Orthorhombic Zr8Cr2FePt from first principles

This crystal was derived from Zr8Fe3Pt (C222; itself a constructed crystal) by replacing 66.7% of the Fe by Cr in an ordered pattern. Under PBEsol, the cell relaxed in another spin state than its last run found. The relaxed state has a net moment of 0.3 μB per cell, against 1.1, and lies 0.003 eV per cell lower.

VASP relaxed the cell in PBEsol, with PBE PAW potentials (Cr_pv, Fe, Zr_sv, Pt), a 500 eV cutoff, Gaussian smearing of 0.1 eV. That geometry also served for r2SCAN (VASP). A copy was also relaxed with the machine-learned potential MACE-MPA-0.

Computing times, on virtual CPUs of a shared Intel Xeon server
Method | k-points | One run
PBEsol (VASP) | 7×7×4 | not given
r2SCAN (VASP) | 7×7×4 | not given
MACE-MPA-0 | n/a | under 1 s on 1 CPU
PBEsol+DMFT (w2dynamics) | 8×8×4 | 17 min on 16 CPUs
One run is the wall time to compute the 12-atom cell from scratch, at fixed geometry with those k-points, plus any analysis of its bands, orbitals and charges, which differs between methods. DMFT's k-points and times are for primitive cells, which can have fewer atoms, and one run covers its bands and all the iterations of its loop.

The density of states is a broadened average over interpolated bands, and can be 20% or more from the value at the Fermi level itself. The spins were started parallel, and another order may lie lower.

Property | PBEsol | MACE-MPA-0 | r2SCAN
Formation energy (eV/atom) | −0.152 | −0.131 | n/a
Spin moment per atom (μB) | 0.09 | n/a | 0.27
Volume per atom (Å³) | 18.90 | 19.70 | n/a
Bulk modulus (GPa) | n/a | 104 | n/a
Density of states within 0.4 eV of E_F (states/eV per atom) | 1.31 | n/a | 1.10

It has no band gap in PBEsol, and the states at the Fermi level are mainly Zr d and Cr d. Dynamical mean-field theory (PBEsol+DMFT in w2dynamics; U = 4.5 eV and J = 0.7 eV on Cr d; U = 6.6 eV and J = 0.82 eV on Fe d) describes the paramagnet at 600 K. Such results depend on U and J. The paramagnet is a metal whose quasiparticles are damped, so its mass enhancement is rough. It has a mass enhancement of 1.4 and unscreened d moments of up to 1.2 μB.

At 0 K, MACE-MPA-0 finds no imaginary vibration in a supercell of 48 atoms.

The crystal is orthorhombic (C222). Its primitive cell in POSCAR format:
Zr8Cr2FePt
1.0
0 -4.5278 -2.7883
0 4.5278 -2.7883
8.9816 0 0
Cr Fe Zr Pt
2 1 8 1
Direct
0 0 0
0.5 0.5 0.5
0.5 0.5 0
0 0.5 0.5825
0.5 0 0.4175
0 0.5 0.9233
0.5 0 0.0767
0.8224 0.6652 0.2383
0.1776 0.3348 0.2383
0.6652 0.8224 0.7617
0.3348 0.1776 0.7617
0 0 0.5